Relaxed structures from a DFT study of an O vacancy near the interface of SiO2 on Si(110)

They can include metastable forms and reference structures, such as a clean host or a free molecule. Learned potentials proposed many of the starting structures, and made any amorphous part.

A periodic cell (H6O72Si152, charge +2), relaxed in r2SCAN:
230
Lattice="10.8886 0 0 0 11.5491 0 -0.1241 0.8352 31.0585" pbc="T T T"
Si 7.968 2.185 0.604
Si 1.566 4.02 0.616
Si 7.999 6.096 0.634
Si 2.892 6.005 0.664
Si 1.46 7.861 0.666
Si 2.757 9.829 0.694
Si 6.672 0.229 0.813
Si 3.013 2.181 0.826
Si 6.702 4.149 0.843
Si 8.133 9.976 0.773
Si 6.748 8.069 0.861
Si 1.669 0.289 1.035
Si 9.514 2.221 2.446
Si 0.065 4.108 2.486
Si 9.548 6.034 2.452
Si 10.868 0.294 2.623
Si 0.032 7.945 2.553
Si 9.562 9.878 2.622
Si 4.093 6.04 2.693
Si 4.036 9.896 2.712
Si 5.418 0.239 2.764
Si 4.146 2.193 2.849
Si 5.449 4.136 2.789
Si 5.429 7.99 2.772
Si 8.206 2.195 4.468
Si 1.322 4.128 4.51
Si 8.219 6.04 4.465
Si 1.328 7.956 4.539
Si 1.344 0.278 4.591
Si 6.861 0.257 4.595
Si 2.674 2.208 4.638
Si 6.865 4.124 4.618
Si 2.691 6.043 4.567
Si 6.845 7.964 4.621
Si 2.668 9.885 4.594
Si 8.209 9.88 4.568
Si 9.519 2.198 6.437
Si -0.016 4.123 6.448
Si 9.521 6.05 6.439
Si -0.024 0.271 6.503
Si 5.451 0.268 6.487
Si 4.091 2.2 6.515
Si 5.457 4.122 6.505
Si 4.082 6.039 6.477
Si -0.005 7.963 6.482
Si 5.447 7.962 6.513
Si 4.084 9.891 6.488
Si 9.531 9.885 6.504
Si 1.368 0.269 8.409
Si 6.793 0.268 8.415
Si 2.719 2.198 8.421
Si 8.149 2.195 8.365
Si 1.356 4.121 8.373
Si 6.797 4.122 8.426
Si 2.723 6.041 8.4
Si 8.151 6.048 8.367
Si 1.367 7.965 8.401
Si 6.79 7.967 8.439
Si 2.724 9.891 8.416
Si 8.149 9.89 8.412
Si 4.071 2.194 10.344
Si 9.516 2.192 10.285
Si -0.017 4.121 10.288
Si 5.429 4.12 10.341
Si 4.073 6.045 10.33
Si 9.518 6.049 10.284
Si -0.004 7.968 10.323
Si 9.523 9.888 10.322
Si -0.014 11.816 10.321
Si 5.428 11.816 10.332
Si 5.43 7.97 10.362
Si 4.072 9.892 10.351
Si 2.686 2.192 12.245
Si 8.147 2.189 12.204
Si 1.339 4.126 12.213
Si 6.797 4.121 12.25
Si 2.703 6.047 12.242
Si 8.152 6.05 12.204
Si 8.164 9.89 12.245
Si 6.798 11.805 12.241
Si 1.344 7.972 12.265
Si 6.794 7.978 12.285
Si 2.703 9.894 12.276
Si 1.338 11.809 12.252
Si 4.075 2.175 14.137
Si 9.524 2.184 14.105
Si -0.027 4.117 14.125
Si 4.086 6.062 14.149
Si 9.506 6.057 14.117
Si 5.413 4.107 14.159
Si -0.017 7.972 14.197
Si 5.414 7.989 14.211
Si 4.041 9.899 14.226
Si 9.5 9.884 14.185
Si -0.023 11.808 14.176
Si 5.421 11.814 14.151
Si 1.46 4.099 15.948
Si 8.2 2.186 16.027
Si 2.713 6.058 16.045
Si 8.065 6.051 15.969
Si 2.768 2.158 16.075
Si 6.788 4.087 16.061
Si 8.07 9.893 16.067
Si 1.323 11.843 16.116
Si 6.777 11.843 16.065
Si 1.309 7.965 16.16
Si 6.694 7.979 16.194
Si 2.672 9.899 16.179
Si 0.149 4.181 17.823
Si 9.497 5.943 17.776
Si 9.62 2.319 17.922
Si 4.113 2.18 18.021
Si 5.454 4.103 18.012
Si 4.019 5.962 17.99
Si 10.687 7.955 18.005
Si 9.411 9.951 17.968
Si -0.062 11.812 18.041
Si 5.454 11.801 18.013
Si 5.259 7.931 18.152
Si 3.987 9.974 18.167
O 8.587 2.764 19.138
O 8.567 5.53 19.085
H 3.212 2.192 19.215
O 0.956 4.323 19.27
O 6.441 11.736 19.339
O 6.36 4.13 19.403
O 3.109 5.869 19.364
O 8.536 10.085 19.375
O 0.829 11.581 19.418
O 6.072 7.687 19.594
O 3.114 10.265 19.562
Si 7.951 4.154 19.679
Si 1.874 5.271 20.205
Si 0.286 7.88 20.287
Si 1.74 10.625 20.348
Si 7.437 10.866 20.256
O 1.041 6.525 20.807
O 1.05 9.231 20.797
H 9.847 7.902 20.934
Si 6.086 8.224 21.102
O 6.639 9.741 21.115
O 8.316 4.187 21.232
O 8.108 11.892 21.321
O 2.399 4.366 21.438
O 4.608 8.252 21.803
O 1.907 11.429 21.751
O 6.946 7.256 22.102
O 4.889 3.964 22.298
O 3.106 2.014 22.539
Si 3.31 3.635 22.517
O 6.609 2.074 22.742
Si 8.707 4.683 22.685
Si 7.678 0.877 22.781
O 9.178 6.24 22.816
Si 1.959 0.956 22.935
O 9.92 3.795 23.246
O 0.616 1.75 23.329
Si 6.067 3.479 23.311
Si 8.066 7.327 23.272
Si 4.466 8.338 23.402
O 7.322 4.479 23.522
O 8.411 8.924 23.457
O 8.979 1.321 23.619
O 6.963 11.221 23.57
O 3.21 9.299 23.79
Si 10.156 2.368 23.948
O 2.919 4.095 24.035
O 4.102 6.887 24.038
O 5.804 8.963 24.074
Si 7.209 9.774 24.192
O 2.235 11.651 24.326
H 0.155 9.411 24.406
O 5.368 3.369 24.778
O 7.746 6.91 24.831
Si 2.417 10.173 24.85
O 0.863 9.347 25.07
Si 3.905 3.822 25.296
O 10.157 2.62 25.56
Si 3.581 6.697 25.563
O 1.965 6.997 25.659
O 7.617 10.004 25.746
O 10.187 7.389 25.752
Si 8.776 6.58 26.034
O 9.149 5.013 26.071
O 3.923 5.227 26.117
Si 0.746 7.912 26.129
O 3.365 2.612 26.202
H 6.639 0.768 26.296
O 4.342 7.824 26.422
O 2.867 9.995 26.373
Si 9.507 3.566 26.702
Si 6.766 10.942 26.776
O 5.316 10.275 26.929
Si 4.12 9.255 27.13
O 1.484 1.152 27.338
O 8.18 2.916 27.379
O 8.173 7.109 27.426
Si 2.747 2.157 27.598
O 0.942 8.398 27.638
O 10.546 3.789 27.924
O 9.833 12.022 28.135
O 7.442 10.905 28.244
O 2.188 3.465 28.395
O 3.831 1.389 28.531
O 9.653 9.459 28.519
Si 0.502 12.207 28.528
Si 7.464 3.417 28.748
O 7.346 5.012 28.681
O 3.872 8.927 28.685
O 5.959 2.844 28.837
Si 7.448 6.605 28.779
Si 8.915 10.868 28.849
O 5.95 7.224 28.862
Si 0.326 9.256 28.882
O 1.01 10.743 29.026
Si 0.716 3.456 29.082
O 0.552 1.882 29.641
Si 4.842 2.006 29.643
Si 4.787 8.006 29.675
O 8.344 2.98 30.058
O 8.34 7.001 30.082
O 0.595 4.535 30.267
O 0.531 8.507 30.278
O 3.798 6.969 30.426
O 8.91 11.036 30.45
O 5.582 0.871 30.52
H 3.538 10.817 30.594
O 3.976 2.939 30.65
O 5.508 9.017 30.698
H 5.608 5.012 30.774

A periodic cell (H6O72Si152), relaxed in r2SCAN:
230
Lattice="10.8886 0 0 0 11.5491 0 -0.1241 0.8352 31.0585" pbc="T T T"
Si 1.512 4.186 0.448
Si 1.519 0.344 0.597
Si 7.97 6.113 0.643
Si 7.923 2.179 0.66
Si 2.878 2.274 0.727
Si 2.861 6.108 0.698
Si 1.438 7.97 0.729
Si 2.755 9.912 0.738
Si 6.614 0.233 0.833
Si 8.075 9.954 0.783
Si 6.681 4.165 0.859
Si 6.699 8.064 0.863
Si 9.509 2.231 2.443
Si 0.029 4.154 2.383
Si 0.025 0.332 2.482
Si 9.524 6.077 2.452
Si -0.007 8 2.589
Si 9.541 9.951 2.61
Si 4.072 6.081 2.707
Si 4.013 9.918 2.718
Si 5.345 0.292 2.768
Si 4.031 2.247 2.762
Si 5.393 4.152 2.781
Si 5.394 8.025 2.781
Si 1.285 4.157 4.442
Si 1.297 0.311 4.502
Si 8.19 2.23 4.457
Si 8.19 6.069 4.456
Si 8.18 9.938 4.548
Si 6.816 0.31 4.58
Si 2.636 2.238 4.607
Si 6.832 4.15 4.596
Si 2.652 6.073 4.561
Si 1.3 7.996 4.555
Si 6.837 8.001 4.602
Si 2.639 9.928 4.591
Si 9.502 2.224 6.421
Si 10.854 4.152 6.408
Si 9.497 6.073 6.426
Si 5.424 0.306 6.482
Si 10.857 0.301 6.452
Si 4.055 2.231 6.487
Si 5.433 4.148 6.49
Si 4.058 6.068 6.461
Si 5.427 7.995 6.491
Si 10.851 7.995 6.485
Si 4.059 9.925 6.477
Si 9.504 9.927 6.486
Si 1.337 4.146 8.344
Si 1.345 0.295 8.376
Si 6.773 0.297 8.405
Si 2.701 2.223 8.404
Si 8.137 2.221 8.354
Si 6.777 4.144 8.412
Si 2.705 6.068 8.387
Si 8.132 6.071 8.358
Si 1.345 7.992 8.396
Si 6.771 7.994 8.421
Si 2.707 9.918 8.409
Si 8.131 9.919 8.398
Si -0.022 0.288 10.301
Si 5.415 0.291 10.328
Si 4.054 2.216 10.329
Si 9.505 2.213 10.275
Si -0.028 4.144 10.272
Si 5.417 4.14 10.333
Si 4.059 6.066 10.317
Si 9.501 6.07 10.276
Si -0.017 7.99 10.321
Si 4.057 9.913 10.345
Si 9.508 9.911 10.309
Si 5.419 7.991 10.352
Si 2.679 2.21 12.238
Si 8.142 2.206 12.199
Si 1.329 4.143 12.205
Si 6.786 4.137 12.244
Si 2.697 6.064 12.234
Si 8.145 6.066 12.204
Si 8.157 9.908 12.235
Si 1.329 11.827 12.24
Si 6.787 11.824 12.237
Si 1.335 7.989 12.262
Si 6.784 7.995 12.279
Si 2.698 9.912 12.277
Si 4.066 2.189 14.135
Si 9.519 2.198 14.101
Si -0.028 4.129 14.129
Si 4.082 6.074 14.141
Si 9.501 6.068 14.12
Si 5.411 4.119 14.161
Si -0.02 7.985 14.197
Si 5.415 8.001 14.215
Si 4.037 9.912 14.23
Si 9.497 9.898 14.172
Si -0.022 11.822 14.172
Si 5.419 11.829 14.154
Si 8.206 2.2 16.031
Si 1.456 4.107 15.963
Si 2.714 6.065 16.037
Si 8.073 6.058 15.983
Si 2.768 2.164 16.08
Si 6.785 4.098 16.067
Si 8.076 9.907 16.054
Si 1.317 11.848 16.121
Si 6.777 11.855 16.07
Si 1.307 7.972 16.16
Si 6.702 7.991 16.2
Si 2.675 9.904 16.19
Si 9.504 5.943 17.799
Si 9.626 2.328 17.932
Si 0.169 4.189 17.862
Si 4.12 2.182 18.026
Si 5.455 4.112 18.025
Si 4.022 5.978 17.978
Si 10.69 7.961 18.006
Si 9.411 9.948 17.959
Si 5.457 11.795 18.023
Si -0.063 11.816 18.057
Si 5.28 7.93 18.172
Si 3.987 9.971 18.187
O 8.572 2.767 19.127
O 8.572 5.529 19.103
H 3.213 2.195 19.215
O 0.987 4.332 19.304
O 3.092 5.924 19.336
O 8.504 10.027 19.341
O 6.443 11.709 19.343
O 6.363 4.143 19.413
O 0.847 11.603 19.418
O 6.084 7.634 19.6
O 3.113 10.271 19.571
Si 7.954 4.154 19.703
Si 1.894 5.318 20.224
Si 0.273 7.914 20.295
Si 7.425 10.807 20.254
Si 1.749 10.655 20.376
O 1.031 6.56 20.797
O 1.028 9.267 20.792
H 9.829 7.925 20.927
Si 6.102 8.149 21.129
O 6.613 9.687 21.094
O 8.341 4.155 21.244
O 8.139 11.815 21.297
O 2.475 4.492 21.474
O 4.625 8.137 21.809
O 1.927 11.453 21.764
O 7.016 7.196 22.089
O 4.954 3.964 22.311
O 3.1 2.088 22.403
Si 3.364 3.682 22.527
O 6.681 2.034 22.673
Si 8.744 4.621 22.715
Si 7.722 0.812 22.763
O 9.228 6.175 22.8
Si 2.083 0.97 22.971
O 9.954 3.707 23.245
Si 6.112 3.401 23.309
Si 8.149 7.301 23.264
O 0.708 1.684 23.445
Si 4.432 8.296 23.413
O 8.417 8.913 23.387
O 7.353 4.415 23.542
O 6.973 11.18 23.547
O 9.044 1.237 23.568
O 3.205 9.277 23.735
H 0.347 9.663 23.92
Si 10.202 2.282 23.973
O 5.819 8.897 24.026
O 2.998 4.068 24.066
O 4.065 6.849 24.057
Si 7.212 9.721 24.166
O 2.656 11.738 24.27
O 5.393 3.163 24.75
O 0.792 9.863 24.746
O 7.919 6.933 24.84
Si 2.372 10.213 24.763
Si 3.99 3.746 25.322
O 10.115 2.535 25.577
Si 3.675 6.609 25.62
O 7.598 9.937 25.719
O 2.08 6.675 25.907
O 8.824 4.803 26.026
O 4.225 5.158 26.091
Si 8.802 6.419 26.101
O 10.369 6.861 26.129
H 6.701 0.719 26.292
O 3.313 2.638 26.264
O 2.845 9.956 26.292
O 4.412 7.813 26.399
Si 9.432 3.471 26.71
Si 6.779 10.886 26.762
O 5.302 10.285 26.919
Si 0.863 6.715 26.989
Si 4.087 9.257 27.06
O 8.097 7.02 27.424
O 8.207 2.751 27.491
O 1.354 1.379 27.581
Si 2.63 2.364 27.694
O 10.503 3.879 27.854
O 1.046 8.035 27.918
O 7.494 10.824 28.211
O 2.186 3.805 28.305
O 9.887 11.985 28.325
Si 0.861 4.764 28.41
O 9.715 9.385 28.472
O 3.687 1.585 28.65
O 3.88 8.918 28.63
O 7.398 4.943 28.737
Si 0.57 12.081 28.71
Si 7.484 3.346 28.812
Si 7.41 6.544 28.796
O 1.154 10.562 28.79
O 5.957 2.834 28.867
O 5.899 7.126 28.893
Si 0.377 9.132 28.879
Si 8.952 10.765 28.857
Si 4.766 8.013 29.643
Si 4.786 2.116 29.704
O 0.656 5.083 30.006
O 8.33 2.923 30.139
O 8.297 6.998 30.09
O 0.687 1.25 30.16
O 3.751 7.039 30.446
O 0.412 8.638 30.416
O 8.85 10.864 30.464
O 5.468 0.937 30.577
O 5.528 9.021 30.647
H 3.55 10.711 30.636
O 4.003 3.134 30.691
H 5.606 5.065 30.78

A periodic cell (H6O72Si152), relaxed in r2SCAN:
230
Lattice="10.8886 0 0 0 11.5491 0 -0.1241 0.8352 31.0585" pbc="T T T"
Si 1.513 4.18 0.445
Si 1.518 0.338 0.595
Si 7.972 6.107 0.641
Si 7.924 2.173 0.65
Si 2.879 2.267 0.722
Si 2.864 6.101 0.694
Si 1.439 7.963 0.73
Si 2.755 9.906 0.733
Si 6.615 0.227 0.825
Si 8.075 9.947 0.78
Si 6.682 4.159 0.853
Si 6.699 8.057 0.862
Si 9.509 2.224 2.436
Si 0.029 4.147 2.379
Si 0.025 0.326 2.48
Si 9.525 6.07 2.45
Si -0.007 7.992 2.588
Si 9.541 9.944 2.606
Si 4.073 6.073 2.705
Si 4.013 9.911 2.713
Si 5.345 0.285 2.762
Si 4.031 2.24 2.757
Si 5.393 4.144 2.776
Si 5.394 8.017 2.779
Si 1.285 4.149 4.438
Si 1.296 0.304 4.499
Si 8.189 2.222 4.451
Si 8.189 6.062 4.453
Si 8.179 9.931 4.544
Si 6.816 0.303 4.574
Si 2.636 2.23 4.602
Si 6.831 4.142 4.592
Si 2.651 6.065 4.557
Si 1.3 7.989 4.553
Si 6.836 7.994 4.599
Si 2.639 9.921 4.586
Si 10.855 0.294 6.448
Si 9.501 2.216 6.417
Si 10.852 4.145 6.403
Si 9.496 6.066 6.423
Si 5.423 0.298 6.476
Si 4.054 2.223 6.483
Si 5.431 4.141 6.486
Si 4.057 6.06 6.458
Si 5.425 7.988 6.488
Si 10.85 7.988 6.481
Si 4.058 9.918 6.473
Si 9.503 9.919 6.482
Si 8.135 2.213 8.349
Si 1.335 4.138 8.34
Si 1.342 0.287 8.372
Si 6.771 0.29 8.401
Si 2.698 2.215 8.399
Si 6.774 4.136 8.408
Si 2.703 6.06 8.383
Si 8.13 6.063 8.354
Si 1.343 7.984 8.393
Si 6.768 7.986 8.418
Si 2.705 9.911 8.405
Si 8.129 9.912 8.394
Si -0.025 0.279 10.297
Si 5.412 0.282 10.322
Si 4.051 2.208 10.325
Si 9.501 2.205 10.27
Si -0.031 4.136 10.267
Si 5.413 4.132 10.328
Si 4.056 6.058 10.313
Si 9.498 6.062 10.273
Si -0.02 7.981 10.318
Si 5.416 7.983 10.348
Si 4.054 9.905 10.341
Si 9.505 9.903 10.305
Si 2.675 2.201 12.233
Si 8.138 2.198 12.194
Si 1.326 4.135 12.2
Si 6.782 4.128 12.24
Si 2.694 6.056 12.23
Si 8.141 6.058 12.2
Si 8.153 9.899 12.232
Si 1.325 11.818 12.235
Si 6.784 11.815 12.232
Si 1.332 7.98 12.258
Si 6.78 7.987 12.276
Si 2.695 9.903 12.271
Si 4.062 2.179 14.13
Si 9.515 2.19 14.095
Si -0.032 4.121 14.123
Si 4.077 6.065 14.138
Si 9.497 6.059 14.116
Si 5.414 11.82 14.148
Si 5.406 4.11 14.156
Si -0.024 7.975 14.193
Si 5.411 7.992 14.212
Si 4.032 9.903 14.225
Si 9.493 9.889 14.168
Si -0.027 11.813 14.166
Si 8.203 2.192 16.025
Si 1.451 4.097 15.957
Si 8.068 6.048 15.978
Si 2.707 6.056 16.034
Si 2.763 2.155 16.075
Si 6.78 4.089 16.062
Si 8.073 9.897 16.052
Si 1.311 11.839 16.115
Si 6.778 11.847 16.061
Si 1.3 7.963 16.158
Si 6.697 7.981 16.197
Si 2.668 9.894 16.182
Si 9.498 5.932 17.794
Si 9.622 2.317 17.927
Si 0.162 4.179 17.855
Si 4.116 2.171 18.019
Si 5.449 4.102 18.019
Si 4.015 5.968 17.976
Si 10.683 7.949 18.007
Si 9.406 9.937 17.958
Si 5.457 11.788 18.011
Si -0.067 11.805 18.053
Si 5.27 7.921 18.167
Si 3.988 9.966 18.172
O 8.567 2.756 19.122
O 8.565 5.518 19.098
H 3.211 2.181 19.209
O 0.981 4.32 19.296
O 3.087 5.91 19.335
O 8.496 10.018 19.34
O 6.437 11.7 19.335
O 6.357 4.131 19.407
O 0.848 11.595 19.409
O 6.063 7.628 19.603
O 3.126 10.282 19.557
Si 7.948 4.143 19.698
Si 1.885 5.305 20.22
Si 0.276 7.908 20.296
Si 7.417 10.799 20.251
Si 1.758 10.65 20.365
O 1.021 6.546 20.794
O 1.057 9.251 20.761
H 9.835 7.935 20.935
Si 6.08 8.147 21.13
O 6.602 9.681 21.092
O 8.331 4.143 21.241
O 8.126 11.811 21.294
O 2.461 4.474 21.47
O 1.945 11.453 21.744
O 4.603 8.147 21.812
O 6.985 7.187 22.092
O 4.941 3.964 22.309
O 3.097 2.078 22.42
Si 3.351 3.672 22.526
O 6.661 2.029 22.663
Si 8.733 4.616 22.71
Si 7.708 0.811 22.757
O 9.208 6.173 22.791
Si 2.067 0.956 22.963
O 9.948 3.711 23.244
Si 6.1 3.396 23.303
Si 8.127 7.296 23.258
O 0.694 1.682 23.421
Si 4.413 8.295 23.417
O 8.389 8.905 23.382
O 7.345 4.407 23.541
O 6.958 11.181 23.545
O 9.021 1.252 23.566
O 3.172 9.25 23.759
Si 10.194 2.279 23.961
O 5.795 8.905 24.031
O 2.985 4.07 24.064
O 4.066 6.839 24.058
Si 7.195 9.721 24.16
O 2.625 11.728 24.274
O 5.383 3.162 24.747
O 0.749 9.99 24.651
O 7.915 6.928 24.839
Si 2.346 10.21 24.77
H 0.35 9.143 24.863
Si 3.978 3.74 25.316
O 10.12 2.531 25.569
Si 3.674 6.603 25.619
O 7.589 9.932 25.714
O 2.074 6.69 25.903
O 8.86 4.813 26.023
O 4.204 5.148 26.096
Si 8.809 6.427 26.094
O 10.376 6.904 26.109
H 6.694 0.716 26.294
O 3.304 2.626 26.256
O 2.834 9.928 26.296
O 4.416 7.798 26.405
Si 9.44 3.465 26.702
Si 6.772 10.881 26.758
O 5.294 10.281 26.916
Si 0.861 6.707 26.992
Si 4.086 9.244 27.059
O 8.113 7.019 27.425
O 8.203 2.756 27.475
O 1.351 1.372 27.582
Si 2.629 2.355 27.688
O 10.504 3.861 27.857
O 1.04 8.029 27.919
O 7.49 10.814 28.206
O 2.187 3.8 28.297
O 9.884 11.979 28.322
Si 0.859 4.748 28.409
O 9.715 9.379 28.465
O 3.687 1.579 28.644
O 3.881 8.908 28.63
O 7.399 4.941 28.727
Si 0.565 12.075 28.711
Si 7.483 3.344 28.801
Si 7.416 6.541 28.794
O 1.149 10.556 28.793
O 5.956 2.832 28.858
O 5.907 7.125 28.889
Si 0.373 9.127 28.885
Si 8.948 10.758 28.853
Si 4.77 8.006 29.642
Si 4.788 2.112 29.697
O 0.659 5.08 30.001
O 8.329 2.919 30.127
O 8.304 6.991 30.089
O 0.681 1.245 30.16
O 3.757 7.029 30.444
O 0.407 8.629 30.419
O 8.849 10.853 30.46
O 5.471 0.932 30.568
O 5.529 9.015 30.646
H 3.549 10.705 30.631
O 4.003 3.127 30.685
H 5.609 5.06 30.773

A periodic cell (H6O72Si152, charge +2), relaxed in HSE06:
230
Lattice="10.8886 0 0 0 11.5491 0 -0.1241 0.8352 31.0585" pbc="T T T"
Si 7.961 2.197 0.632
Si 1.563 4.031 0.629
Si 2.891 6.015 0.678
Si 7.993 6.105 0.651
Si 1.456 7.869 0.683
Si 2.752 9.837 0.719
Si 6.665 0.242 0.837
Si 3.017 2.202 0.849
Si 8.115 9.98 0.788
Si 6.698 4.159 0.867
Si 6.736 8.071 0.877
Si 1.667 0.306 1.052
Si 9.508 2.232 2.466
Si 0.059 4.117 2.496
Si 9.542 6.041 2.466
Si 10.854 0.303 2.637
Si 0.025 7.951 2.566
Si 9.555 9.883 2.629
Si 4.089 6.047 2.707
Si 4.03 9.905 2.732
Si 5.413 0.246 2.786
Si 5.448 4.147 2.81
Si 5.419 7.999 2.787
Si 4.148 2.203 2.867
Si 8.201 2.203 4.482
Si 1.318 4.136 4.517
Si 8.216 6.048 4.476
Si 1.323 7.962 4.548
Si 1.34 0.285 4.593
Si 6.86 0.263 4.607
Si 2.668 2.217 4.647
Si 6.864 4.133 4.633
Si 2.686 6.05 4.577
Si 6.843 7.97 4.628
Si 2.662 9.892 4.608
Si 8.206 9.886 4.576
Si 9.519 2.203 6.443
Si 9.52 6.056 6.444
Si -0.027 0.277 6.505
Si 5.447 0.274 6.494
Si 4.088 2.205 6.518
Si -0.019 4.13 6.453
Si 5.452 4.128 6.512
Si 4.079 6.045 6.481
Si -0.008 7.968 6.488
Si 5.444 7.968 6.517
Si 4.082 9.897 6.494
Si 9.53 9.89 6.508
Si 1.367 0.273 8.406
Si 6.793 0.272 8.416
Si 2.717 2.201 8.421
Si 8.147 2.199 8.366
Si 1.357 4.125 8.373
Si 6.796 4.126 8.427
Si 2.721 6.045 8.401
Si 8.148 6.052 8.367
Si 1.367 7.969 8.401
Si 6.789 7.971 8.439
Si 2.723 9.895 8.418
Si 8.147 9.894 8.412
Si 4.071 2.196 10.338
Si 9.517 2.195 10.28
Si -0.018 4.125 10.283
Si 5.427 4.123 10.337
Si 4.073 6.048 10.326
Si 9.518 6.052 10.278
Si -0.005 7.971 10.319
Si 4.073 9.895 10.348
Si 9.523 9.891 10.317
Si -0.015 11.818 10.315
Si 5.427 11.819 10.33
Si 5.429 7.973 10.36
Si 2.684 2.193 12.234
Si 8.146 2.191 12.195
Si 1.34 4.128 12.204
Si 6.798 4.123 12.24
Si 2.702 6.049 12.234
Si 8.152 6.052 12.195
Si 8.165 9.89 12.237
Si 1.339 11.809 12.241
Si 6.8 11.806 12.233
Si 1.346 7.973 12.255
Si 6.796 7.979 12.278
Si 2.704 9.895 12.269
Si 4.077 2.175 14.118
Si 9.528 2.184 14.088
Si -0.026 4.118 14.113
Si 5.412 4.107 14.143
Si 4.087 6.063 14.137
Si 9.508 6.058 14.103
Si 5.422 11.813 14.139
Si -0.015 7.972 14.184
Si 5.416 7.989 14.202
Si 4.043 9.898 14.214
Si 9.502 9.882 14.173
Si -0.022 11.807 14.161
Si 1.468 4.098 15.928
Si 8.065 6.052 15.949
Si 8.204 2.185 16.007
Si 6.795 4.085 16.033
Si 2.715 6.059 16.031
Si 6.781 11.841 16.049
Si 2.773 2.156 16.052
Si 1.308 7.964 16.145
Si 8.07 9.891 16.05
Si 1.328 11.842 16.093
Si 6.694 7.978 16.185
Si 2.671 9.896 16.161
Si 0.157 4.183 17.802
Si 9.5 5.938 17.752
Si 9.63 2.32 17.894
Si 9.411 9.955 17.95
Si 4.123 2.176 17.99
Si 5.466 4.095 17.98
Si 4.028 5.95 17.972
Si 10.68 7.954 17.984
Si -0.057 11.813 18.013
Si 5.456 11.793 17.993
Si 5.254 7.928 18.145
Si 3.981 9.974 18.149
O 8.606 2.759 19.115
O 8.574 5.519 19.058
H 3.225 2.194 19.183
O 0.959 4.325 19.249
O 3.129 5.832 19.347
O 6.43 11.718 19.324
O 6.374 4.115 19.366
O 8.543 10.102 19.356
O 0.83 11.586 19.39
O 3.111 10.279 19.54
O 6.055 7.686 19.592
Si 7.962 4.144 19.65
Si 1.883 5.262 20.185
Si 7.436 10.862 20.24
Si 0.297 7.877 20.262
Si 1.735 10.631 20.323
O 1.069 6.531 20.771
O 1.052 9.233 20.758
H 9.868 7.887 20.927
Si 6.09 8.219 21.098
O 6.654 9.728 21.098
O 8.319 4.178 21.204
O 8.091 11.891 21.311
O 2.386 4.361 21.429
O 1.877 11.427 21.733
O 4.618 8.254 21.808
O 6.945 7.255 22.104
O 4.867 3.929 22.284
O 3.064 2.006 22.531
Si 3.287 3.62 22.509
O 6.595 2.053 22.748
Si 8.688 4.666 22.663
Si 7.664 0.858 22.775
O 9.164 6.219 22.801
Si 1.925 0.943 22.925
O 9.883 3.772 23.245
O 0.586 1.73 23.337
Si 6.048 3.46 23.296
Si 8.064 7.308 23.275
Si 4.471 8.335 23.403
O 7.294 4.471 23.483
O 8.413 8.902 23.466
O 8.959 1.298 23.621
O 6.955 11.194 23.553
O 3.224 9.305 23.786
Si 10.127 2.351 23.953
O 2.912 4.083 24.027
O 4.086 6.893 24.04
O 5.812 8.94 24.082
Si 7.212 9.758 24.189
O 2.211 11.632 24.31
H 0.168 9.4 24.42
O 5.357 3.363 24.766
O 7.769 6.884 24.837
Si 2.425 10.166 24.846
O 0.878 9.331 25.077
Si 3.898 3.818 25.285
O 10.125 2.61 25.563
Si 3.578 6.694 25.566
O 1.965 6.991 25.683
O 7.624 10.007 25.735
O 10.194 7.386 25.781
O 9.17 5.011 26.112
O 3.923 5.222 26.103
Si 8.786 6.571 26.055
Si 0.752 7.91 26.148
O 3.363 2.618 26.206
H 6.625 0.76 26.28
O 4.343 7.815 26.425
O 2.894 9.998 26.363
Si 9.508 3.554 26.724
Si 6.777 10.941 26.768
O 5.341 10.254 26.947
Si 4.134 9.247 27.131
O 1.5 1.159 27.369
O 8.18 2.923 27.412
O 8.168 7.104 27.438
Si 2.76 2.17 27.608
O 0.948 8.413 27.649
O 10.56 3.743 27.94
O 7.472 10.928 28.224
O 9.859 12.041 28.185
O 2.2 3.477 28.401
O 3.85 1.414 28.539
O 9.671 9.479 28.535
Si 0.529 12.212 28.563
O 7.353 5.019 28.71
O 3.882 8.922 28.684
Si 7.47 3.428 28.78
Si 7.448 6.609 28.797
O 5.966 2.862 28.873
O 5.949 7.22 28.879
Si 0.339 9.266 28.897
Si 8.927 10.882 28.863
Si 0.736 3.452 29.099
O 1.029 10.746 29.05
O 0.604 1.88 29.684
Si 4.843 2.026 29.666
Si 4.786 8.004 29.684
O 8.343 2.994 30.091
O 8.332 7.011 30.101
O 0.609 4.537 30.274
O 0.541 8.517 30.291
O 3.789 6.979 30.438
O 5.573 0.892 30.548
O 8.882 11.032 30.462
H 3.533 10.826 30.621
O 3.965 2.951 30.666
O 5.504 9.011 30.71
H 5.6 5.021 30.804
